Relaxed surfaces of RbNb2TaO8 (Cmc21)

Miller indices refer to the conventional cell with roughly a = 3.8 Å, b = 21.6 Å, c = 9.0 Å. A slab's termination, or an adsorbate's site, needn't be the most stable one. Unless it was free, the lattice is the bulk crystal's, which may come from another functional.

A (010) slab (4 Nb, 16 O, 2 Rb and 2 Ta atoms), relaxed in r2SCAN+rVV10:
24
Lattice="3.7974 0 0 0 8.9777 0 0 0 26.2247" pbc="T T F"
Rb 0 2.222 8.316
O 1.899 0.551 9.239
O 1.899 3.941 9.23
O 1.899 6.732 9.682
Nb 1.899 5.048 10.589
Ta 1.899 8.42 10.617
O 0 5.314 11.17
O 0 8.151 11.159
O 1.899 0.835 12.119
O 1.899 3.636 12.116
O 1.899 6.754 12.381
Nb 0 6.731 12.961
Nb 1.899 2.243 13.264
O 0 2.265 13.843
O 0 5.324 14.106
O 0 8.125 14.109
O 1.899 0.825 15.055
O 1.899 3.662 15.065
Nb 0 0.559 15.636
Ta 0 3.932 15.608
O 0 2.243 16.543
O 0 5.04 16.986
O 0 8.43 16.995
Rb 1.899 6.711 17.909

A (010) slab (8 Nb, 32 O, 4 Rb and 4 Ta atoms), relaxed in r2SCAN+rVV10 with the first 32 atoms held:
48
Lattice="3.7974 0 0 0 8.9777 0 0 0 37.107" pbc="T T F"
O 1.899 0.839 12.123
O 1.899 3.645 12.137
O 1.899 6.751 12.378
Nb 0 6.729 12.949
Nb 1.899 2.241 13.276
O 0 2.263 13.846
O 0 5.327 14.101
O 0 8.134 14.088
O 1.899 0.833 15.063
O 1.899 3.657 15.081
Nb 0 0.531 15.622
Ta 0 3.955 15.609
O 0 2.241 16.557
O 0 5.028 17.001
O 0 8.434 16.989
Rb 1.899 6.715 18.275
Rb 1.899 2.226 18.832
O 0 0.539 20.106
O 0 3.945 20.118
O 0 6.73 20.55
Nb 0 5.02 21.485
Ta 0 8.444 21.498
O 1.899 5.322 22.044
O 1.899 8.146 22.026
O 0 0.839 23.005
O 0 3.645 23.019
O 0 6.751 23.26
Nb 1.899 6.729 23.831
Nb 0 2.241 24.158
O 1.899 2.263 24.729
O 1.899 5.327 24.984
O 1.899 8.134 24.97
Rb 0 2.224 8.317
O 1.899 0.551 9.236
O 1.899 3.936 9.24
O 1.899 6.73 9.69
Nb 1.899 5.045 10.597
Ta 1.899 8.424 10.618
O 0 5.316 11.174
O 0 8.153 11.156
O 0 0.827 25.933
O 0 3.664 25.951
Nb 1.899 0.556 26.51
Ta 1.899 3.935 26.489
O 1.899 2.241 27.417
O 1.899 5.039 27.871
O 1.899 8.425 27.867
Rb 0 6.713 28.79
